Relaxed crystal structures

Hf2Pt3In2 (I4/mmm), relaxed in r2SCAN:
{"group": "I4/mmm", "cell": {"a": 3.342, "c": 24.454}, "sites": [["Pt", "2a", 0, 0, 0], ["Hf", "4e", 0, 0, 0.4309], ["Pt", "4e", 0, 0, 0.1272], ["In", "4e", 0, 0, 0.2969]]}

OsPtAg (R-3m), relaxed in r2SCAN:
{"group": "R-3m", "cell": {"a": 2.781, "c": 41.29}, "sites": [["Os", "6c", 0, 0, 0.3089], ["Pt", "6c", 0, 0, 0.4121], ["Ag", "6c", 0, 0, 0.1372]]}

RePtAg (R-3m), relaxed in r2SCAN:
{"group": "R-3m", "cell": {"a": 2.802, "c": 41.219}, "sites": [["Re", "6c", 0, 0, 0.3083], ["Pt", "6c", 0, 0, 0.4122], ["Ag", "6c", 0, 0, 0.1372]]}

WPtAg (R-3m), relaxed in r2SCAN:
{"group": "R-3m", "cell": {"a": 2.814, "c": 42.125}, "sites": [["W", "6c", 0, 0, 0.3047], ["Pt", "6c", 0, 0, 0.4134], ["Ag", "6c", 0, 0, 0.1378]]}

WPtAg (P4/nmm), no spin, relaxed in r2SCAN:
{"group": "P4/nmm", "origin": 2, "cell": {"a": 2.787, "c": 12.362}, "sites": [["W", "2c", 0.25, 0.25, 0.0871], ["Pt", "2c", 0.25, 0.25, 0.7623], ["Ag", "2c", 0.25, 0.25, 0.4129]]}

RePtAg (P4/nmm), no spin, relaxed in r2SCAN:
{"group": "P4/nmm", "origin": 2, "cell": {"a": 2.782, "c": 12.077}, "sites": [["Re", "2c", 0.25, 0.25, 0.076], ["Pt", "2c", 0.25, 0.25, 0.7663], ["Ag", "2c", 0.25, 0.25, 0.4107]]}

WPtAg (P4/nmm), relaxed in r2SCAN:
{"group": "P4/nmm", "origin": 2, "cell": {"a": 2.787, "c": 12.366}, "sites": [["W", "2c", 0.25, 0.25, 0.0871], ["Pt", "2c", 0.25, 0.25, 0.7623], ["Ag", "2c", 0.25, 0.25, 0.4129]]}

WPtAg (P4/nmm), relaxed in PBEsol:
{"group": "P4/nmm", "origin": 2, "cell": {"a": 2.775, "c": 12.223}, "sites": [["W", "2c", 0.25, 0.25, 0.0875], ["Pt", "2c", 0.25, 0.25, 0.7608], ["Ag", "2c", 0.25, 0.25, 0.4136]]}

ReOsPt2Ag2 (P2/m), relaxed in r2SCAN:
{"group": "P2/m", "cell": {"a": 4.833, "b": 2.786, "c": 13.854, "beta": 96.68}, "sites": [["Re", "2m", 0.1909, 0, 0.0744], ["Os", "2n", 0.6919, 0.5, 0.0739], ["Pt", "2m", 0.9129, 0, 0.2367], ["Pt", "2n", 0.4121, 0.5, 0.2365], ["Ag", "2m", 0.6375, 0, 0.4119], ["Ag", "2n", 0.1371, 0.5, 0.4112]]}

WPtAg (I4mm), relaxed in r2SCAN:
{"group": "I4mm", "cell": {"a": 2.769, "c": 37.446}, "sites": [["Ag", "2a", 0, 0, 0], ["Ag", "2a", 0, 0, 0.5582], ["Pt", "2a", 0, 0, 0.1166], ["W", "2a", 0, 0, 0.6661], ["W", "2a", 0, 0, 0.2247], ["Pt", "2a", 0, 0, 0.7786], ["W", "2a", 0, 0, 0.3339], ["Pt", "2a", 0, 0, 0.8837], ["Ag", "2a", 0, 0, 0.4421]]}

WPtAg (P2/m), relaxed in r2SCAN:
{"group": "P2/m", "cell": {"a": 4.939, "b": 2.763, "c": 13.99, "beta": 89.85}, "sites": [["W", "2m", 0.1651, 0, 0.0833], ["Pt", "2n", 0.6663, 0.5, 0.08], ["W", "2m", 0.845, 0, 0.2362], ["Pt", "2n", 0.3354, 0.5, 0.2384], ["Ag", "2m", 0.1593, 0, 0.4137], ["Ag", "2n", 0.6583, 0.5, 0.4116]]}
